Relaxed structures: amorphous Fe74B16Si10

A learned potential made each cell by melting and quenching, and DFT then relaxed it at 0 K.

A cell of the glass, with its volume free (16 B, 74 Fe and 10 Si atoms), relaxed in r2SCAN:
100
Lattice="10.2431 0 0 0 10.2431 0 0 0 10.2431" pbc="T T T"
Fe 0.922 1.939 0.111
Fe 2.922 3.362 0.063
Fe 8.545 1.169 0.179
Fe 0.9 7.736 0.321
Fe 0.267 4.826 0.458
Fe 3.555 7.729 0.496
Fe 8.618 8.93 0.528
B 2.751 1.2 0.79
B 5.102 6.402 0.903
Fe 6.168 8.139 0.899
Fe 6.28 0.514 1.101
Fe 8.67 6.561 1.131
Fe 7.777 3.844 1.208
Fe 2.417 5.774 1.286
Fe 0.671 10.193 1.507
Fe 4.509 2.096 1.714
Fe 4.681 4.552 1.789
Fe 3.833 9.9 1.756
Fe 9.76 2.325 2.04
Si 1.613 3.68 2.004
B 0.432 6.501 2.003
Si 8.388 0.3 2.463
Fe 6.545 5.962 2.541
Fe 2.049 7.821 2.586
Fe 9.629 4.76 2.725
Fe 4.572 7.466 2.683
Fe 2.128 1.435 2.791
Fe 6.764 2.163 2.837
Si 7.541 8.127 2.757
Fe 9.92 8.389 2.774
B 3.373 3.123 3.173
Fe 5.933 9.836 3.218
B 1.57 9.66 3.362
Fe 3.014 5.051 3.631
Si 7.593 4.267 3.77
Fe 10.178 0.514 3.977
Fe 4.3 1.345 3.978
Fe 5.262 3.667 4.038
B 5.012 5.88 4.012
Fe 0.854 3.206 4.121
Fe 0.884 6.051 4.15
Fe 8.68 6.642 4.237
Fe 3.509 9.369 4.197
Fe 8.66 2.214 4.425
Si 3.204 7.143 4.57
Fe 8.227 9.486 4.694
Fe 6.085 7.96 4.762
Fe 0.818 8.383 4.986
Fe 1.923 0.714 5.144
Fe 6.235 1.033 5.21
Fe 2.986 2.886 5.261
Fe 9.344 4.512 5.4
Fe 6.601 5.738 5.375
Fe 4.19 4.96 5.777
B 4.812 9.464 5.801
B 4.941 2.835 5.979
Fe 6.931 3.449 5.997
Fe 0.354 2.308 6.214
Fe 1.615 4.438 6.362
Fe 8.508 7.799 6.443
Si 10.175 10.12 6.365
Fe 3.97 1.009 6.511
Fe 8.156 1.204 6.537
Fe 2.235 6.654 6.482
Fe 2.628 9.043 6.524
Si 0.021 6.264 6.631
Fe 4.613 7.351 6.603
B 8.773 3.145 6.834
Fe 6.566 9.266 6.88
B 6.587 7.014 7.089
Fe 8.031 5.418 7.49
B 3.577 5.599 7.638
Fe 5.845 1.888 7.665
Fe 1.907 0.858 7.78
Fe 5.651 4.847 7.753
Fe 0.718 8.252 7.82
Fe 3.768 3.348 7.854
Fe 4.399 9.51 8.028
Fe 9.927 4.233 8.107
Fe 8.72 9.542 8.198
Fe 9.715 1.737 8.339
B 7.653 1.049 8.446
Si 1.562 3.085 8.386
Si 2.919 7.594 8.507
Fe 7.646 3.203 8.702
Fe 1.717 5.556 8.798
Fe 7.571 7.58 8.906
Fe 9.647 6.63 9.008
Fe 5.293 7.427 8.953
Fe 6.51 9.792 9.21
Si 0.241 9.973 9.485
Fe 4.339 1.146 9.606
B 6.543 1.608 9.645
B 8.648 4.842 9.703
Fe 4.069 5.367 9.657
Fe 2.513 9.705 9.765
Fe 5.477 3.336 9.939
B 9.338 3.159 10.049
Fe 6.676 5.539 10.07
B 4.739 9.369 10.18

A cell of the glass, with its volume free (16 B, 74 Fe and 10 Si atoms), relaxed in r2SCAN:
100
Lattice="10.2737 0 0 0 10.2737 0 0 0 10.2737" pbc="T T T"
Fe 1.187 7.7 0.172
Fe 3.376 4.368 0.344
Si 7.41 4.457 0.292
Fe 3.42 6.893 0.256
Fe 8.888 8.524 0.564
Fe 5.465 5.849 0.677
Fe 5.97 8.47 0.936
Fe 7.283 0.152 1.209
Fe 10.126 1.148 1.23
Si 10.15 3.661 1.251
Fe 1.95 2.428 1.453
Si 4.882 3.001 1.524
Fe 4.749 0.501 1.635
Fe 1.572 5.116 1.622
Fe 2.201 0.026 1.729
Fe 8.011 2.765 1.845
Fe 7.869 6.376 1.757
Si 10.133 6.763 1.824
Fe 3.756 8.314 2.117
B 3.116 3.852 2.387
Fe 0.079 9.062 2.437
Fe 6.482 4.602 2.703
Fe 3.975 5.67 2.678
Si 7.895 8.693 2.71
Fe 5.958 7.191 2.942
Fe 8.643 0.864 3.126
Fe 6.129 1.865 3.173
B 2.053 8.853 3.261
Fe 0.112 2.624 3.352
Fe 9.674 4.972 3.352
Fe 1.65 6.761 3.452
Fe 3.007 2.009 3.566
Fe 6.017 9.735 3.666
Fe 0.92 0.458 3.924
Fe 3.611 10.065 3.865
B 7.603 5.802 3.966
Fe 9.245 7.211 4.011
Fe 4.725 3.704 4.136
Fe 1.87 4.164 4.052
Fe 8.013 3.461 4.25
B 5.252 5.986 4.442
Fe 3.872 7.685 4.392
B 7.396 0.994 4.632
Fe 8.793 9.531 4.911
Fe 1.009 8.54 4.956
B 10.162 3.777 5.122
Fe 6.882 7.563 5.182
B 3.167 3.106 5.447
Fe 3.483 5.359 5.353
Fe 4.448 1.361 5.57
Fe 9.172 1.726 5.627
Fe 1.292 2.164 5.609
Fe 0.691 5.769 5.604
Fe 6.469 2.452 5.733
Fe 8.686 5.396 5.723
Si 4.851 9.214 5.795
Fe 6.373 4.981 5.851
B 0.369 0.124 5.959
Fe 2.535 10.126 6.218
Fe 6.781 0.131 6.348
Si 2.404 7.218 6.335
Fe 9.553 7.647 6.414
B 8.024 3.549 6.453
Fe 4.868 6.877 6.626
B 7.794 8.733 6.679
Fe 4.545 3.738 6.894
Fe 2.031 4.074 6.953
Fe 10.019 3.844 7.328
Fe 9.121 10.04 7.4
Fe 3.039 1.878 7.518
B 6.493 3.515 7.54
Fe 7.491 6.959 7.496
Fe 0.974 8.996 7.537
B 9.435 5.944 7.639
Fe 8.038 1.943 7.814
Fe 0.629 1.359 7.915
Fe 4.478 9.985 7.949
Fe 5.647 1.634 8.008
Fe 1.103 6.317 8.149
Fe 8.031 4.599 8.286
Fe 2.981 8.191 8.317
B 2.456 0.055 8.428
Fe 5.879 5.512 8.422
Fe 3.428 5.641 8.373
B 3.287 3.535 8.667
Si 9.605 7.93 8.763
Fe 7.093 9.439 8.775
Fe 5.266 7.863 8.958
Fe 1.313 3.647 9.385
Fe 5.23 3.592 9.39
Si 8.864 0.53 9.612
Fe 9.131 2.894 9.687
Si 7.345 6.999 9.816
Fe 0.902 9.952 9.798
B 5.484 0.041 9.898
Fe 3.703 1.601 9.874
B 1.802 5.647 9.927
Fe 9.739 5.576 9.915
Fe 6.725 1.941 10.171
Fe 3.529 9.424 10.215

A cell of the glass, with its volume free (16 B, 74 Fe and 10 Si atoms), relaxed in r2SCAN:
100
Lattice="10.2735 0 0 0 10.2735 0 0 0 10.2735" pbc="T T T"
Fe 3.694 8.3 0.031
Fe 5.337 0.38 0.188
B 2.982 2.874 0.429
Fe 9.321 3.214 0.588
Fe 1.312 4.362 0.732
Fe 6.769 4.275 0.77
Fe 0.224 6.709 0.784
Fe 3.832 4.875 0.89
Fe 5.482 6.69 0.913
Fe 7.306 8.579 0.906
Fe 1.011 1.866 0.976
Fe 8.895 0.236 1.101
B 5.356 8.812 1.127
Si 7.094 1.914 1.295
Fe 0.797 9.452 1.265
B 3.573 1.521 1.52
B 9.28 8.306 1.496
Fe 2.545 7.063 1.703
Fe 8.172 6.341 1.76
B 9.902 5.002 2.076
Fe 3.761 9.659 2.111
Si 5.025 3.233 2.183
B 10.229 0.904 2.55
Fe 2.723 3.182 2.57
Fe 6.377 10.225 2.583
Fe 8.217 3.797 2.712
Fe 1.912 0.7 2.833
B 1.886 8.811 2.918
Fe 6.145 5.176 2.96
Fe 0.156 7.415 3.012
Fe 5.353 7.867 3.028
Fe 0.296 3.1 3.087
Si 3.786 5.503 3.135
Fe 8.389 1.328 3.205
Fe 1.415 5.338 3.174
Fe 8.235 8.776 3.217
Fe 4.325 1.412 3.538
Fe 6.483 2.575 3.926
Fe 9.186 5.364 4.083
B 4.966 9.853 4.069
Si 7.294 6.731 4.218
Fe 2.68 7.403 4.151
B 2.36 3.894 4.456
Fe 2.96 9.696 4.499
Fe 0.023 1.127 4.652
Fe 4.482 3.694 4.723
Fe 0.548 9.021 4.698
Fe 2.333 1.921 4.846
Fe 5.066 6.331 4.85
Fe 6.354 8.69 5.064
Fe 8.637 2.873 5.227
Si 0.634 6.538 5.239
Si 8.524 10.071 5.204
Fe 6.354 0.766 5.434
Fe 6.854 4.598 5.448
Fe 0.584 4.048 5.456
Fe 2.736 5.544 5.612
Fe 8.913 7.718 5.565
B 1.484 0.243 5.86
Fe 4.091 0.594 6.184
Fe 2.177 8.659 6.533
Fe 8.953 5.326 6.594
Fe 4.312 7.712 6.58
Fe 2.93 3.207 6.678
Fe 0.522 2.03 6.822
Si 4.75 5.092 6.799
Fe 5.663 2.771 6.857
Fe 6.608 6.807 6.871
B 5.58 9.321 6.925
B 7.705 3.331 7.022
Fe 7.582 9.256 7.148
Fe 8.413 1.299 7.183
Fe 10.085 9.588 7.159
B 2.907 6.078 7.61
Fe 0.716 7.142 7.562
Fe 1.22 4.771 7.722
Fe 2.037 0.579 7.773
Si 8.66 7.359 7.876
Fe 5.992 0.71 8.057
Fe 9.437 3.439 8.189
Fe 6.611 4.579 8.237
B 2.928 7.683 8.318
Fe 3.961 9.516 8.296
Si 3.921 1.772 8.378
Fe 4.691 6.547 8.756
Fe 3.581 4.216 8.87
Fe 1.601 2.714 9.02
Fe 6.154 8.497 9.018
Fe 10.168 0.884 9.234
Fe 7.45 2.412 9.171
Fe 9.73 5.637 9.153
Fe 1.426 8.857 9.177
Si 7.831 0.005 9.283
B 8.203 4.371 9.601
Fe 2.163 6.252 9.637
Fe 7.352 6.338 9.643
Fe 9.353 8.494 9.724
B 5.374 5.005 9.817
Fe 5.173 2.775 10.067
Fe 2.683 0.515 10.197

A cell of the glass, with its volume free (16 B, 74 Fe and 10 Si atoms), relaxed in r2SCAN:
100
Lattice="10.2621 0 0 0 10.2621 0 0 0 10.2621" pbc="T T T"
Fe 8.826 1.013 0.019
Fe 4.95 2.207 0.08
Fe 5.474 5.949 0.201
Fe 1.489 0.041 0.365
Fe 9.409 3.602 0.394
Fe 8.35 8.734 0.356
Fe 2.546 6.304 0.484
B 1.767 4.213 0.737
Fe 8.288 6.318 0.741
Fe 0.466 7.746 0.719
B 6.777 1.63 0.901
Fe 6.722 3.884 0.885
Fe 2.755 2.281 1.052
Si 6.42 7.88 1.164
Fe 4.169 4.292 1.408
Fe 4.484 0.445 1.662
Si 0.423 1.949 1.677
Fe 0.306 5.399 1.735
Fe 2.921 8.615 1.654
Fe 9.729 9.983 1.888
Fe 7.013 10.225 2.087
Si 8.398 4.575 2.232
Fe 8.372 2.034 2.251
B 0.996 8.876 2.384
Fe 6.453 5.833 2.489
Fe 4.078 6.614 2.467
Fe 5.891 2.492 2.634
Fe 2.002 0.528 2.741
Fe 2.255 4.539 2.875
Fe 8.058 8.112 2.857
Fe 5.403 8.654 3.012
Fe 1.499 6.951 3.073
Si 3.632 2.482 3.394
B 3.615 9.675 3.367
Fe 9.966 3.536 3.45
B 8.501 10.216 3.47
Fe 9.249 6.193 3.724
B 2.096 8.827 3.716
Fe 4.734 4.743 3.852
Fe 5.167 0.566 4.124
Fe 7.251 4.002 4.137
Fe 10.126 0.932 4.212
Fe 10.077 8.701 4.183
B 2.918 6.027 4.309
Fe 7.574 1.59 4.41
Fe 1.539 2.51 4.446
Fe 6.419 6.732 4.725
Fe 3.941 8.107 4.694
Fe 0.797 5.168 4.941
Fe 7.066 9.358 4.877
B 8.402 7.575 5.01
Fe 2.324 10.23 5.148
Fe 5.347 2.705 5.19
Fe 2.949 4.148 5.316
Fe 1.831 7.563 5.564
Fe 9.594 3.032 5.721
B 5.924 4.693 5.654
Fe 8.226 5.343 5.825
B 6.374 0.986 5.953
Fe 4.189 6.074 5.951
B 0.859 1.403 6.12
Fe 3.32 1.862 6.123
B 8.79 8.952 6.119
Fe 8.73 0.832 6.358
Fe 4.573 10.05 6.354
Fe 0.484 9.584 6.474
Fe 9.994 7.185 6.585
Fe 7.142 3.107 6.805
Si 5.379 7.867 6.767
Fe 7.648 7.455 6.896
Fe 1.507 3.258 7.197
Fe 4.356 3.923 7.151
Si 10.046 4.882 7.209
Fe 6.804 9.703 7.304
Fe 6.225 5.678 7.388
Fe 2.071 5.779 7.43
Fe 2.204 0.471 7.682
Fe 3.134 8.394 7.67
Fe 5.486 1.499 7.863
B 7.873 1.024 8.226
Fe 9.282 2.833 8.19
Fe 8.839 9.251 8.248
Si 0.067 0.746 8.358
B 5.108 9.282 8.404
Fe 4.193 6.31 8.495
Si 3.288 2.252 8.612
Fe 0.94 8.408 8.607
Fe 8.005 4.921 8.909
Si 9.143 7.049 8.937
Si 5.583 4.095 9.03
Fe 6.687 7.664 9.057
Fe 7.237 2.517 9.357
Fe 3.035 4.373 9.371
Fe 0.51 5.256 9.422
Fe 3.678 0.062 9.542
Fe 1.081 2.519 9.614
Fe 6.5 10.222 9.781
B 2.487 8.408 9.883
B 10.012 9.536 9.965
Fe 4.515 8.229 10.19
